Relaxed structures from a DFT study of these cases:
- an O vacancy with added N near the interface of amorphous Al2O3 on amorphous InGaZnO4
- an O vacancy near the interface of amorphous Al2O3 on amorphous InGaZnO4

They can include metastable forms and reference structures, such as a clean host or a free molecule. Learned potentials proposed many of the starting structures, and made any amorphous part.

A periodic cell (Al52Ga20In20NO157Zn20, charge +3, net moment 2 μB), relaxed in HSE06:
270
Lattice="11 0 0 0 11 0 0 0 25.6374" pbc="T T T"
In 3.628 7.047 0.205
O 0.328 9.877 0.233
Ga 8.272 3.692 0.332
O 7.619 9.46 0.303
In 2.518 3.832 0.525
Zn 6.982 0.26 0.589
Zn 3.557 0.663 0.648
O 5.735 7.138 0.774
O 1.556 7.6 0.853
In 10.971 6.112 1.031
In 9.451 9.032 1.036
O 8.98 5.255 1.071
Ga 5.751 5.277 1.198
O 6.009 3.297 1.312
O 3.857 5.313 1.269
Zn 10.888 2.855 1.607
O 0.397 0.965 1.699
O 3.064 2.175 1.73
O 8.987 2.619 1.709
Zn 1.513 9.354 1.747
N 3.407 9.971 1.835
O 4.126 8.984 1.905
O 0.899 4.423 2.121
O 6.202 0.353 2.344
O 9.744 7.422 2.475
O 9.016 10.375 2.615
Ga 6.099 2.115 2.674
Zn 8.568 5.678 2.945
O 6.409 5.646 3.021
Ga 10.553 0.212 3.104
O 0.56 9.6 3.421
Ga 2.962 1.964 3.527
O 1.205 6.714 3.537
Zn 8.967 2.728 3.647
O 4.738 2.576 3.897
Ga 1.433 4.854 3.853
Ga 10.81 7.867 3.901
In 7.492 10.74 4.033
O 7.285 1.978 4.135
Zn 5.142 4.583 4.124
Zn 2.965 7.042 4.222
O 6.047 9.199 4.207
O 9.418 4.474 4.28
O 1.771 3.038 4.382
O 3.333 5.195 4.402
O 2.874 0.394 4.487
O 10.293 1.36 4.514
In 6.291 7.239 4.511
Zn 1.592 9.919 5.045
In 4.52 10.297 5.026
O 3.125 8.651 5.081
O 8.142 6.832 5.169
Ga 5.767 2.296 5.562
Zn 0.133 3.033 5.622
O 6.279 4.084 5.656
O 10.781 8.125 5.679
O 8.643 10.142 5.727
O 6.116 0.468 5.812
O 0.966 4.976 5.76
In 8.473 4.872 6.071
O 5.095 6.71 6.122
In 2.814 4.003 6.282
O 4.097 2.253 6.52
In 9.886 0.583 6.567
Zn 0.398 6.526 6.736
In 8.87 8.208 6.722
O 0.885 10.682 6.705
O 9.59 2.711 6.863
Zn 2.571 0.954 7.018
In 3.812 7.972 7.081
O 3.962 10.153 7.102
O 1.416 2.602 7.154
Zn 5.731 5.282 7.439
O 9.597 6.218 7.42
O 1.787 7.636 7.655
In 6.722 10.764 7.711
O 7.128 8.717 7.816
O 3.999 4.448 7.909
O 7.527 4.505 7.891
Ga 0.874 9.286 7.942
O 8.611 0.484 8.273
O 6.138 1.89 8.446
In 8.143 2.61 8.547
Ga 4.427 2.673 8.463
O 10.179 8.874 8.494
In 0.351 3.06 8.879
O 3.362 1.096 8.955
Ga 3.95 10.216 9.023
Zn 8.708 5.533 9.075
O 4.245 8.334 9.084
O 0.079 1.044 9.334
O 5.86 6.109 9.272
O 2.016 9.731 9.35
O 5.746 10.434 9.63
O 9.565 3.802 9.656
Zn 2.227 7.666 9.741
In 6.336 8.11 9.671
Zn 1.752 0.501 10.094
O 1.741 3.935 10.066
Ga 9.994 7.927 10.113
O 8.336 7.062 10.229
O 4.546 3.393 10.306
In 9.507 0.221 10.369
Ga 4.709 5.276 10.4
Zn 6.092 1.276 10.471
O 0.482 6.938 10.456
O 8.002 1.699 10.567
O 3.217 6.403 10.798
Ga 2.93 3.03 11.217
O 9.739 9.374 11.258
O 2.22 1.415 11.673
In 1.211 5.322 11.669
In 9.176 2.974 11.752
O 5.883 8.5 11.931
O 3.358 9.341 11.86
O 5.449 5.93 12.046
Zn 7.537 6.336 12.007
Ga 4.224 7.514 12.002
O 5.27 1.203 12.192
O 10.148 0.998 12.304
O 0.002 3.623 12.322
O 8.152 4.61 12.446
Zn 4.928 10.342 12.43
O 2.862 4.223 12.571
Ga 0.891 1.248 12.929
Ga 9.78 8.96 13.069
O 8.271 7.817 13.216
Ga 2.242 9.089 13.327
O 0.496 8.264 13.426
Zn 4.384 4.883 13.464
O 3.233 7.349 13.516
Ga 5.987 1.991 13.658
O 7.863 2.159 13.704
O 0.519 5.593 13.656
Ga 6.654 8.47 13.775
O 1.466 10.742 13.845
O 5.909 3.79 13.98
Al 0.01 3.971 14.125
Al 7.731 4.087 14.078
O 6.187 10.208 14.082
O 0.629 2.283 14.397
O 9.492 10.034 14.529
Al 0.582 6.971 14.657
In 9.319 1.131 14.849
O 9.368 3.797 14.889
O 7.42 5.609 15.041
O 3.008 9.221 15.123
O 5.69 7.628 15.218
O 4.093 5.686 15.339
Al 3.576 7.499 15.326
O 5.314 1.474 15.351
O 10.137 7.267 15.601
Al 1.834 10.444 15.6
O 1.921 6.743 15.733
Al 6.145 10.951 15.687
O 3.001 3.36 15.763
Al 5.787 5.719 15.837
O 0.625 4.22 15.989
Al 9.766 9.016 15.99
Al 1.327 2.481 16.102
Al 2.402 5.015 16.052
Al 8.578 6.523 16.075
O 7.799 0.331 16.217
O 2.172 0.968 16.313
O 8.127 8.303 16.319
Al 4.545 2.767 16.387
O 0.379 9.696 16.386
O 10.431 1.865 16.591
Al 9.745 3.587 16.71
O 5.694 4.12 16.763
O 5.468 9.778 16.808
Al 6.455 8.242 16.903
O 8.886 5.167 17.208
O 8.023 2.843 17.254
O 3.897 7.655 17.276
O 6.631 6.417 17.35
Al 7.22 4.35 17.63
Al 7.882 1.187 17.759
O 2.434 5.184 17.818
Al 4.109 9.3 17.824
O 2.665 10.169 17.768
O 4.226 1.957 17.91
O 1.477 2.582 18.05
Al 0.908 9.602 18.107
Al 2.567 1.049 18.155
Al 2.65 6.85 18.295
O 10.27 3.535 18.521
O 1.31 7.944 18.544
O 6.431 0.618 18.593
Al 10.801 1.785 18.647
O 10.143 9.114 18.63
Al 1.125 4.284 18.69
O 6.678 8.523 18.682
O 0.796 0.232 18.845
O 9.212 0.796 18.837
O 0.103 5.735 18.995
Al 7.167 6.81 19.125
Al 9.412 5.061 19.23
O 7.387 4.773 19.34
O 8.9 6.842 19.286
Al 10.645 7.449 19.277
Al 5.035 1.576 19.47
O 4.557 9.358 19.634
Al 6.322 10.102 19.596
Al 9.337 10.254 19.709
O 3.318 0.91 19.89
O 3.435 6.682 19.88
O 1.918 4.198 20.345
O 5.931 6.457 20.359
O 0.389 1.945 20.457
O 5.888 2.855 20.486
O 7.815 9.934 20.524
Al 0.842 0.224 20.735
Al 4.753 7.765 20.673
O 5.568 0.363 20.837
Al 6.103 4.681 20.811
O 1.966 9.813 20.839
Al 3.683 10.47 20.918
O 9.661 4.743 20.968
O 10.994 7.524 21.009
Al 2.896 5.493 21.067
O 10.28 10.461 21.129
Al 1.278 2.998 21.479
Al 1.567 8.191 21.737
Al 6.551 1.694 21.804
O 4.337 4.66 21.755
Al 10.965 5.813 21.785
O 3.471 8.232 21.861
O 5.892 8.637 21.957
O 1.724 6.299 22.101
Al 7.405 9.559 22.206
O 8.187 2.416 22.26
Al 8.782 4.276 22.433
O 7.077 4.931 22.361
O 2.658 2.431 22.521
O 0.921 0.473 22.562
O 0.409 3.997 22.605
O 3.855 10.886 22.765
Al 4.094 3.354 22.94
Al 10.479 10.256 22.883
O 6.966 0.153 22.991
O 8.933 9.082 23.021
O 5.531 2.332 23.15
O 9.712 5.947 23.102
O 0.637 8.877 23.211
Al 2.426 0.81 23.282
Al 4.377 8.285 23.351
Al 5.348 0.003 23.773
Al 8.685 1.756 23.839
Al 6.45 5.827 23.777
Al 9.202 7.472 23.772
O 4.908 6.659 23.888
O 9.944 0.533 24.224
O 9.309 3.547 24.219
Al 0.101 3.915 24.291
O 7.518 7.172 24.271
O 5.398 9.323 24.444
O 2.874 8.341 24.474
O 4.04 3.486 24.722
Al 1.067 8.449 24.873
O 2.158 0.54 24.969
Al 5.728 2.744 25.05
O 6.595 4.587 25.089
O 7.498 2.001 25.164
O 1.058 5.106 25.162
O 10.261 7.658 25.205
O 5.205 0.924 25.3
O 0.579 2.571 25.34
Al 6.532 8.248 25.31
Al 0.439 0.726 25.494

A periodic cell (Al52Ga20In20NO157Zn20, charge +3, net moment 2 μB), relaxed in HSE06:
270
Lattice="11 0 0 0 11 0 0 0 25.6374" pbc="T T T"
O 0.264 9.867 0.213
Ga 8.28 3.675 0.314
O 7.549 9.408 0.255
In 2.509 3.814 0.509
Zn 6.96 0.225 0.575
Zn 3.567 0.679 0.618
In 3.504 7.104 0.551
O 5.66 7.123 0.74
O 1.451 7.635 0.972
In 9.382 9.004 1.023
O 8.935 5.256 1.078
In 10.915 6.085 1.063
Ga 5.732 5.243 1.151
O 5.967 3.26 1.277
O 3.839 5.26 1.335
Zn 10.912 2.832 1.619
O 0.39 0.927 1.694
O 3.036 2.154 1.729
O 9.011 2.617 1.689
Zn 1.415 9.464 1.76
N 3.349 9.967 1.817
O 4.029 8.959 1.976
O 0.881 4.424 2.137
O 6.14 0.331 2.314
O 9.706 7.423 2.492
Ga 6.045 2.095 2.65
O 8.947 10.396 2.551
O 6.376 5.647 2.993
Zn 8.517 5.679 2.956
Ga 10.478 0.218 3.091
O 0.489 9.616 3.449
Ga 2.928 1.955 3.53
Zn 8.932 2.74 3.625
O 1.194 6.722 3.593
O 4.7 2.579 3.885
Ga 1.41 4.855 3.867
Ga 10.782 7.864 3.92
In 7.444 10.737 4.014
O 7.252 1.979 4.08
Zn 5.108 4.585 4.096
O 6.001 9.192 4.202
O 9.388 4.478 4.273
O 1.736 3.027 4.391
O 3.302 5.189 4.435
Zn 2.907 7.037 4.407
O 2.861 0.375 4.473
O 10.251 1.363 4.499
In 6.262 7.235 4.512
Zn 1.555 9.943 5.043
In 4.502 10.299 5.073
O 8.106 6.821 5.176
O 3.083 8.683 5.187
Ga 5.728 2.298 5.545
Zn 0.078 3.049 5.629
O 6.242 4.079 5.64
O 10.76 8.121 5.704
O 8.65 10.105 5.658
O 6.125 0.488 5.782
O 0.932 4.975 5.768
In 8.447 4.853 6.075
O 5.057 6.699 6.117
In 2.781 3.999 6.287
In 9.818 0.575 6.545
O 4.046 2.226 6.513
In 8.836 8.208 6.73
O 0.878 10.7 6.719
O 9.497 2.703 6.804
Zn 0.374 6.524 6.759
Zn 2.468 1.01 7.065
O 1.348 2.646 7.176
In 3.856 7.97 7.162
O 4.215 10.101 7.184
Zn 5.707 5.266 7.434
O 9.566 6.212 7.423
O 1.791 7.63 7.666
In 6.603 10.758 7.731
O 7.105 8.723 7.841
O 3.979 4.43 7.903
O 7.493 4.492 7.892
Ga 0.856 9.27 7.929
O 8.549 0.461 8.249
O 6.103 1.875 8.445
In 8.118 2.59 8.532
Ga 4.402 2.662 8.462
O 10.164 8.871 8.496
O 3.32 1.084 8.932
In 0.342 3.081 8.94
Zn 8.672 5.528 9.075
Ga 3.936 10.21 9.094
O 4.221 8.324 9.176
O 0.041 1.053 9.319
O 5.825 6.115 9.257
O 2 9.738 9.333
O 9.533 3.797 9.641
In 6.337 8.106 9.708
O 5.72 10.446 9.711
Zn 2.209 7.666 9.759
Zn 1.704 0.497 10.09
O 1.764 3.941 10.079
Ga 9.981 7.93 10.123
O 8.323 7.06 10.237
O 4.547 3.38 10.302
In 9.481 0.218 10.367
Ga 4.699 5.269 10.406
Zn 6.078 1.302 10.495
O 0.471 6.945 10.459
O 7.991 1.701 10.565
O 3.198 6.389 10.817
Ga 2.939 3.019 11.235
O 9.732 9.379 11.268
O 2.207 1.407 11.654
In 1.241 5.343 11.681
In 9.168 2.974 11.759
O 5.891 8.494 11.948
O 3.365 9.348 11.851
O 5.447 5.93 12.039
Zn 7.538 6.342 12.029
Ga 4.226 7.515 12.002
O 5.252 1.221 12.212
O 10.162 1.018 12.292
O 10.974 3.691 12.296
O 8.131 4.606 12.442
Zn 4.947 10.344 12.426
O 2.885 4.216 12.579
Ga 0.901 1.243 12.942
Ga 9.79 8.968 13.088
O 8.281 7.823 13.225
Ga 2.257 9.101 13.329
O 0.509 8.277 13.43
Zn 4.395 4.888 13.482
O 3.244 7.357 13.519
Ga 5.988 2.001 13.672
O 7.868 2.162 13.713
O 0.579 5.614 13.672
Ga 6.668 8.478 13.796
O 1.483 10.751 13.855
O 5.919 3.798 13.996
Al 0.033 3.998 14.105
Al 7.741 4.097 14.085
O 6.209 10.223 14.079
O 0.739 2.364 14.349
O 9.496 10.038 14.551
Al 0.606 6.993 14.674
In 9.285 1.124 14.889
O 9.393 3.814 14.873
O 7.436 5.621 15.044
O 3.057 9.245 15.103
O 5.71 7.64 15.229
O 4.115 5.707 15.345
Al 3.61 7.522 15.331
O 5.325 1.481 15.36
O 10.154 7.277 15.612
Al 1.887 10.46 15.613
Al 6.151 10.953 15.691
O 3.034 3.394 15.772
O 1.948 6.778 15.751
Al 5.808 5.739 15.852
O 0.646 4.248 16.003
Al 9.789 9.025 16.025
Al 1.363 2.512 16.07
Al 2.427 5.046 16.059
Al 8.591 6.535 16.085
O 7.794 0.332 16.244
O 2.21 1.004 16.291
O 8.146 8.313 16.337
Al 4.569 2.783 16.392
O 0.418 9.703 16.36
O 10.479 1.887 16.531
Al 9.779 3.598 16.692
O 5.718 4.134 16.771
O 5.494 9.778 16.806
Al 6.482 8.258 16.943
O 8.043 2.83 17.248
O 8.903 5.166 17.202
O 3.927 7.679 17.279
O 6.658 6.429 17.36
Al 7.25 4.341 17.628
O 2.682 10.187 17.704
Al 7.861 1.18 17.798
O 2.474 5.207 17.827
Al 4.136 9.33 17.827
O 4.258 1.958 17.909
O 1.506 2.595 18.041
Al 2.599 1.069 18.132
Al 0.942 9.608 18.074
Al 2.681 6.878 18.297
O 10.302 3.543 18.502
O 1.338 7.968 18.55
Al 10.848 1.807 18.634
O 10.158 9.118 18.562
O 6.441 0.571 18.653
Al 1.143 4.309 18.663
O 6.694 8.512 18.728
O 0.824 0.228 18.832
O 9.277 0.841 18.779
O 0.114 5.757 18.937
Al 7.185 6.801 19.148
Al 9.437 5.069 19.212
O 7.428 4.767 19.335
O 8.921 6.849 19.302
Al 10.664 7.461 19.26
Al 5.066 1.547 19.464
O 4.52 9.384 19.61
Al 9.437 10.316 19.649
Al 6.339 10.014 19.768
O 3.312 0.915 19.879
O 3.442 6.732 19.897
O 1.904 4.239 20.342
O 0.428 1.944 20.447
O 5.927 6.414 20.354
O 5.921 2.845 20.464
O 7.945 10.161 20.497
Al 0.92 0.227 20.714
Al 4.814 7.795 20.652
Al 6.122 4.657 20.791
O 5.539 0.387 20.886
O 9.72 4.732 20.945
O 2.022 9.796 20.85
Al 3.719 10.491 20.923
O 0.041 7.511 20.993
Al 2.93 5.506 21.053
O 10.384 10.412 21.086
Al 1.296 3.014 21.468
O 6.124 8.8 21.502
O 4.35 4.637 21.725
Al 1.605 8.191 21.718
Al 6.564 1.703 21.797
Al 0.01 5.808 21.778
O 3.579 8.25 21.914
O 1.776 6.318 22.115
Al 7.539 9.631 22.124
O 8.221 2.394 22.241
O 7.126 4.894 22.326
Al 8.825 4.244 22.396
O 0.95 0.48 22.549
O 2.666 2.45 22.523
O 0.433 4.002 22.614
Al 10.547 10.251 22.85
O 3.844 10.916 22.762
Al 4.109 3.365 22.937
O 6.995 0.144 23.005
O 8.995 9.077 22.994
O 5.574 2.389 23.141
O 9.744 5.938 23.083
O 0.692 8.868 23.222
Al 2.437 0.834 23.29
Al 4.177 8.071 23.512
Al 6.49 5.766 23.735
Al 9.209 7.456 23.737
Al 5.35 10.902 23.713
Al 8.68 1.727 23.826
O 4.956 6.554 23.809
O 9.963 0.53 24.196
O 9.315 3.533 24.215
O 7.529 7.136 24.232
Al 0.1 3.918 24.295
O 5.361 9.196 24.285
O 2.798 8.182 24.606
O 4.037 3.445 24.729
Al 0.987 8.404 24.91
O 2.144 0.514 24.97
Al 5.735 2.698 25.021
O 6.616 4.566 25.086
O 5.207 0.849 25.237
O 7.504 1.973 25.163
O 1.033 5.115 25.191
O 10.237 7.633 25.199
Al 6.487 8.181 25.232
O 0.594 2.569 25.342
Al 0.42 0.717 25.474

A periodic cell (Al52Ga20In20NO157Zn20, charge +2, net moment 1 μB), relaxed in HSE06:
270
Lattice="11 0 0 0 11 0 0 0 25.6374" pbc="T T T"
O 0.245 9.862 0.235
Ga 8.279 3.682 0.312
O 7.544 9.409 0.252
In 2.545 3.767 0.522
Zn 6.963 0.22 0.604
O 5.659 7.103 0.683
In 3.485 7.168 0.684
Zn 3.657 0.407 0.795
O 1.382 7.602 0.967
In 9.377 9.015 1.029
Ga 5.725 5.246 1.118
O 8.945 5.261 1.075
In 10.916 6.068 1.068
O 5.983 3.267 1.26
O 3.84 5.253 1.337
Zn 10.938 2.853 1.626
O 0.393 0.948 1.722
O 3.086 2.073 1.721
O 9.034 2.636 1.68
Zn 1.383 9.453 1.808
N 3.253 9.766 1.911
O 0.911 4.435 2.164
O 6.108 0.352 2.333
O 3.879 8.624 2.293
O 9.629 7.455 2.506
O 8.911 10.463 2.524
Ga 6.027 2.121 2.644
Zn 8.495 5.716 2.94
O 6.379 5.678 2.97
Ga 10.446 0.258 3.1
Ga 2.938 1.984 3.523
O 1.131 6.801 3.546
O 0.397 9.648 3.49
Zn 8.926 2.787 3.604
Zn 2.965 7.347 3.848
O 4.701 2.644 3.872
Ga 1.488 4.977 3.864
Ga 10.703 7.898 3.935
In 7.438 10.774 4.024
O 7.252 2.017 4.066
Zn 5.059 4.656 4.076
O 6.029 9.218 4.243
O 9.367 4.513 4.28
O 1.837 3.138 4.396
O 3.323 5.44 4.371
O 10.261 1.434 4.502
In 6.251 7.249 4.501
O 2.834 0.46 4.58
Zn 1.526 9.948 5.039
In 4.487 10.31 5.03
O 8.111 6.879 5.167
O 3.056 8.709 5.164
Ga 5.743 2.357 5.515
Zn 0.111 3.099 5.58
O 6.244 4.143 5.602
O 0.938 5.025 5.749
O 10.73 8.148 5.721
O 8.665 10.16 5.655
O 6.105 0.536 5.761
In 8.422 4.924 6.06
O 5.152 6.749 6.176
In 2.801 4.091 6.266
O 4.084 2.317 6.499
In 9.838 0.613 6.565
Zn 0.36 6.554 6.742
In 8.823 8.253 6.734
O 0.867 10.722 6.718
Zn 2.507 1.055 6.938
O 9.609 2.731 6.898
O 1.394 2.686 7.127
In 3.792 7.962 7.066
O 4.238 10.109 7.147
Zn 5.713 5.307 7.448
O 9.549 6.241 7.431
O 1.758 7.652 7.669
In 6.564 10.781 7.707
O 3.973 4.49 7.911
O 7.487 4.492 7.87
O 7.121 8.765 7.86
Ga 0.843 9.299 7.93
O 8.512 0.486 8.235
Ga 4.38 2.692 8.437
O 6.081 1.892 8.468
In 8.1 2.599 8.538
O 10.153 8.913 8.512
In 0.281 3.101 8.828
O 3.304 1.1 8.863
Ga 3.908 10.207 9.036
Zn 8.645 5.54 9.072
O 4.195 8.308 9.102
O 0.005 1.075 9.285
O 5.865 6.102 9.304
O 1.997 9.763 9.328
O 9.504 3.815 9.652
Zn 2.222 7.672 9.732
In 6.298 8.121 9.68
O 5.674 10.442 9.703
Zn 1.696 0.559 10.011
O 1.69 3.933 10.043
Ga 9.973 7.939 10.115
O 8.319 7.071 10.238
O 4.504 3.387 10.287
In 9.471 0.219 10.354
Ga 4.687 5.269 10.409
Zn 6.053 1.302 10.48
O 0.471 6.966 10.457
O 7.977 1.694 10.572
O 3.192 6.392 10.807
Ga 2.882 3.034 11.195
O 9.724 9.385 11.269
O 2.193 1.403 11.623
In 9.166 2.98 11.738
In 1.207 5.345 11.655
O 5.88 8.482 11.945
O 3.358 9.325 11.859
Zn 7.521 6.336 12.005
Ga 4.213 7.5 12.012
O 5.428 5.917 12.056
O 5.254 1.206 12.21
O 10.157 1.019 12.295
O 10.963 3.691 12.296
O 8.116 4.601 12.439
Zn 4.945 10.331 12.398
O 2.858 4.221 12.551
Ga 0.903 1.233 12.928
Ga 9.781 8.957 13.079
O 8.275 7.811 13.223
Ga 2.251 9.092 13.332
O 0.502 8.272 13.436
Zn 4.37 4.864 13.478
O 3.232 7.342 13.53
Ga 5.979 1.988 13.672
O 7.856 2.155 13.72
O 0.575 5.607 13.667
Ga 6.659 8.466 13.789
O 1.483 10.746 13.858
O 5.906 3.786 13.998
Al 0.037 3.988 14.099
Al 7.737 4.083 14.08
O 6.206 10.21 14.079
O 0.768 2.364 14.335
O 9.496 10.029 14.542
Al 0.608 6.981 14.672
In 9.282 1.117 14.876
O 9.396 3.8 14.867
O 7.437 5.602 15.046
O 3.045 9.229 15.111
O 5.71 7.624 15.23
O 4.112 5.692 15.35
Al 3.603 7.507 15.338
O 5.326 1.466 15.365
O 10.153 7.263 15.607
Al 1.88 10.448 15.619
Al 6.154 10.938 15.692
O 3.038 3.38 15.782
Al 5.808 5.723 15.849
O 1.943 6.761 15.758
O 0.649 4.234 16.005
Al 9.789 9.013 16.006
Al 1.364 2.496 16.067
Al 2.427 5.031 16.068
Al 8.591 6.52 16.086
O 7.8 0.317 16.244
O 2.211 0.989 16.299
O 8.151 8.302 16.337
Al 4.573 2.767 16.401
O 0.409 9.693 16.374
O 10.485 1.874 16.512
Al 9.787 3.582 16.689
O 5.722 4.119 16.775
O 5.493 9.762 16.807
Al 6.486 8.245 16.943
O 8.05 2.812 17.247
O 8.911 5.15 17.199
O 3.928 7.664 17.285
O 6.666 6.415 17.357
Al 7.258 4.325 17.626
O 2.684 10.171 17.71
Al 7.871 1.161 17.802
O 2.479 5.193 17.837
Al 4.139 9.315 17.838
O 4.264 1.939 17.918
O 1.509 2.582 18.049
Al 2.603 1.052 18.143
Al 0.942 9.595 18.09
Al 2.688 6.864 18.311
O 10.307 3.526 18.503
O 1.343 7.951 18.552
O 10.174 9.11 18.604
O 6.451 0.548 18.654
Al 10.861 1.796 18.658
Al 1.149 4.294 18.676
O 6.705 8.497 18.725
O 0.835 0.218 18.847
O 9.291 0.833 18.784
O 0.119 5.742 18.942
Al 9.443 5.053 19.218
Al 7.19 6.787 19.15
O 7.438 4.75 19.332
O 8.927 6.833 19.308
Al 10.673 7.447 19.276
Al 5.079 1.523 19.473
O 4.524 9.362 19.617
Al 9.456 10.318 19.675
Al 6.348 9.986 19.784
O 3.316 0.897 19.889
O 3.446 6.72 19.911
O 1.91 4.222 20.353
O 5.931 6.392 20.35
O 0.446 1.933 20.465
O 5.946 2.816 20.466
O 7.958 10.165 20.506
Al 0.946 0.218 20.741
Al 4.822 7.776 20.673
Al 6.132 4.631 20.793
O 5.543 0.364 20.886
O 9.736 4.71 20.947
O 2.029 9.776 20.857
Al 3.729 10.475 20.944
O 0.056 7.492 21.006
Al 2.942 5.486 21.062
O 10.4 10.424 21.114
Al 1.317 2.997 21.492
O 6.152 8.784 21.471
O 4.36 4.597 21.702
Al 1.616 8.179 21.74
Al 6.575 1.672 21.814
Al 0.024 5.788 21.793
O 3.591 8.249 21.935
O 1.792 6.3 22.126
Al 7.551 9.619 22.129
O 8.237 2.365 22.257
O 7.149 4.867 22.314
Al 8.845 4.221 22.401
O 0.99 0.467 22.577
O 2.677 2.442 22.56
O 0.438 3.988 22.623
O 3.855 10.912 22.772
Al 4.128 3.356 22.949
Al 10.567 10.252 22.878
O 6.983 0.115 23.009
O 9.009 9.072 22.992
O 5.587 2.372 23.148
O 9.746 5.928 23.079
O 0.706 8.857 23.241
Al 2.465 0.823 23.358
Al 4.163 8.007 23.541
Al 6.515 5.751 23.719
O 4.975 6.501 23.712
Al 9.217 7.45 23.734
Al 5.348 10.869 23.739
Al 8.707 1.72 23.849
O 9.986 0.521 24.206
O 9.336 3.517 24.222
O 7.535 7.137 24.21
Al 0.125 3.886 24.309
O 5.353 9.157 24.276
O 2.798 8.129 24.641
O 4.067 3.449 24.734
Al 0.983 8.387 24.938
O 2.203 0.471 25.039
Al 5.734 2.657 25.03
O 6.649 4.564 25.076
O 7.514 1.957 25.17
O 1.041 5.075 25.207
O 10.219 7.632 25.198
Al 6.501 8.176 25.222
O 5.21 0.817 25.257
O 0.63 2.538 25.345
Al 0.472 0.696 25.517
